Relaxed structures: Sb2Se

One point defect at a time was put into Sb2Se: Se vacancy (6-fold site); Se interstitial. The perfect cell has 36 atoms. Its lattice was held, and the atoms relaxed.

Sb2Se (P-3m1), relaxed in r2SCAN+D3(BJ):
{"group": "P-3m1", "cell": {"a": 4.173, "c": 17.21}, "sites": [["Sb", "2c", 0, 0, 0.3353], ["Sb", "2d", "1/3", "2/3", 0.104], ["Sb", "2d", "1/3", "2/3", 0.4262], ["Se", "1a", 0, 0, 0], ["Se", "2d", "1/3", "2/3", 0.8105]]}

Sb2Se (P-3m1), relaxed in rVV10:
{"group": "P-3m1", "cell": {"a": 4.275, "c": 17.297}, "sites": [["Sb", "2c", 0, 0, 0.3324], ["Sb", "2d", "1/3", "2/3", 0.5759], ["Sb", "2d", "1/3", "2/3", 0.8943], ["Se", "1a", 0, 0, 0], ["Se", "2d", "1/3", "2/3", 0.1922]]}

A neutral Se vacancy (6-fold site) in Sb2Se (P-3m1), 36-atom cell, relaxed in r2SCAN+D3(BJ):
35
Lattice="8.3462 0 0 -4.1731 7.228 0 0 0 17.2101" pbc="T T T"
Se 6.172 3.664 0.026
Sb 2.412 6.056 1.433
Sb 4.178 2.341 1.817
Sb -2.139 5.868 1.787
Sb -0.056 2.361 1.932
Se -0.074 4.744 3.155
Se 4.193 4.778 3.232
Se 2.063 1.239 3.325
Se 6.274 1.211 3.283
Sb 0.004 0.024 5.778
Sb 4.172 0.016 5.77
Sb -2.088 3.627 5.77
Sb 2.079 3.642 5.778
Sb -0.004 2.429 7.344
Sb 4.17 2.429 7.335
Sb -2.087 6.032 7.334
Sb 2.087 6.049 7.338
Sb 2.105 1.213 9.854
Sb 6.266 1.211 9.865
Sb 0.017 4.828 9.864
Sb 4.194 4.834 9.86
Sb 0.018 0.017 11.42
Sb 4.184 0.007 11.429
Sb -2.073 3.623 11.429
Sb 2.114 3.623 11.419
Se 0.043 2.407 13.871
Se -2.085 6.038 13.915
Se 4.146 2.308 14.041
Se 2.042 6.02 13.965
Sb 2.076 1.132 15.268
Sb 6.151 1.082 15.411
Sb -0.057 4.789 15.375
Sb 4.044 5.111 15.769
Se 2.144 3.709 17.204
Se 0.088 7.181 17.17

A neutral Se vacancy (6-fold site) in Sb2Se (P-3m1), 36-atom cell, relaxed in rVV10:
35
Lattice="8.5496 0 0 -4.2748 7.4041 0 0 0 17.2971" pbc="T T T"
Se 6.365 3.731 0.004
Sb 2.438 6.25 1.545
Sb 4.265 2.424 1.81
Sb -2.187 6.097 1.826
Sb -0.055 2.461 1.898
Se -0.05 4.9 3.224
Se 2.118 1.24 3.335
Se 6.433 1.23 3.303
Se 4.281 4.92 3.299
Sb 8.542 0.003 5.748
Sb 2.121 3.706 5.739
Sb 6.412 3.702 5.729
Sb -0.008 7.396 5.735
Sb -0.013 2.469 7.335
Sb 4.269 2.468 7.317
Sb -2.146 6.16 7.326
Sb 2.128 6.168 7.328
Sb 2.145 1.224 9.949
Sb 6.408 1.223 9.959
Sb 0.002 4.932 9.968
Sb 4.278 4.929 9.958
Sb 2.148 3.691 11.546
Sb -4.268 7.4 11.538
Sb 4.275 0 11.556
Sb 6.409 3.692 11.55
Se 0.015 2.455 13.949
Se -2.15 6.187 13.982
Se 2.12 6.168 13.986
Se 4.27 2.408 14.06
Sb 2.161 1.183 15.388
Sb 6.375 1.156 15.459
Sb -0.032 4.907 15.472
Sb 4.195 5.229 15.741
Se 2.186 3.783 17.291
Se 0.048 7.379 17.28

A neutral Se interstitial in Sb2Se (P-3m1), 36-atom cell, relaxed in r2SCAN+D3(BJ):
37
Lattice="8.3462 0 0 -4.1731 7.228 0 0 0 17.2101" pbc="T T T"
Sb 3.955 2.393 1.542
Sb 1.888 5.791 1.558
Sb -2.092 5.863 1.552
Sb 0.007 2.151 1.677
Se 3.995 4.747 2.977
Se 2.096 1.208 3.053
Se -0.003 4.807 3.104
Se 6.963 0.376 3.397
Se 5.602 2.313 3.591
Sb 4.252 0.082 6.03
Sb 2.196 3.695 5.962
Sb 0.23 0.055 6.14
Sb -1.946 3.816 6.175
Sb 2.205 6.1 7.542
Sb 0.158 2.514 7.614
Sb 4.27 2.507 7.572
Sb -1.896 6.168 7.791
Sb 6.303 1.249 9.913
Sb 4.226 4.871 9.937
Sb 2.14 1.274 9.989
Sb 0.082 4.864 9.977
Sb 0.029 0.05 11.486
Sb 4.235 0.056 11.512
Sb -2.034 3.653 11.473
Sb 2.164 3.683 11.547
Se -0.1 2.339 13.807
Se 4.17 2.383 13.809
Se -2.223 5.946 13.796
Se 2.062 6.005 13.819
Sb 6.188 1.125 15.248
Sb 4.137 4.732 15.238
Sb 1.948 1.091 15.307
Sb -0.134 4.728 15.3
Se 1.825 3.47 17.014
Se 6.241 3.625 17.016
Se -0.134 7.141 17.015
Se -4.151 7.208 17.033

A neutral Se interstitial in Sb2Se (P-3m1), 36-atom cell, relaxed in rVV10:
37
Lattice="8.5496 0 0 -4.2748 7.4041 0 0 0 17.2971" pbc="T T T"
Sb 3.994 2.429 1.531
Sb 1.935 5.919 1.561
Sb -2.218 6.053 1.721
Sb -0.085 2.286 1.786
Se 2.134 1.222 3.173
Se -0.005 4.919 3.21
Se 4.191 4.901 3.151
Se 7.112 0.283 3.458
Se 5.814 2.38 3.516
Sb 4.408 0.098 5.915
Sb 2.273 3.792 5.854
Sb 0.259 0.063 6.083
Sb -1.966 3.908 6.104
Sb 4.391 2.572 7.5
Sb 2.278 6.244 7.483
Sb 0.2 2.59 7.557
Sb -1.88 6.336 7.713
Sb 2.183 1.292 10.045
Sb 6.432 1.255 9.983
Sb 0.071 4.963 10.04
Sb 4.316 4.97 9.987
Sb 0.02 0.034 11.561
Sb 4.319 0.035 11.606
Sb -2.1 3.722 11.557
Sb 2.215 3.758 11.629
Se -0.071 2.419 13.854
Se 4.243 2.431 13.892
Se -2.278 6.092 13.855
Se 2.089 6.146 13.899
Sb 4.227 4.87 15.345
Sb 1.983 1.14 15.359
Sb 6.325 1.164 15.389
Sb -0.141 4.837 15.356
Se 1.819 3.531 17.099
Se 6.369 3.696 17.147
Se -0.041 7.373 17.194
Se 4.266 7.378 17.158
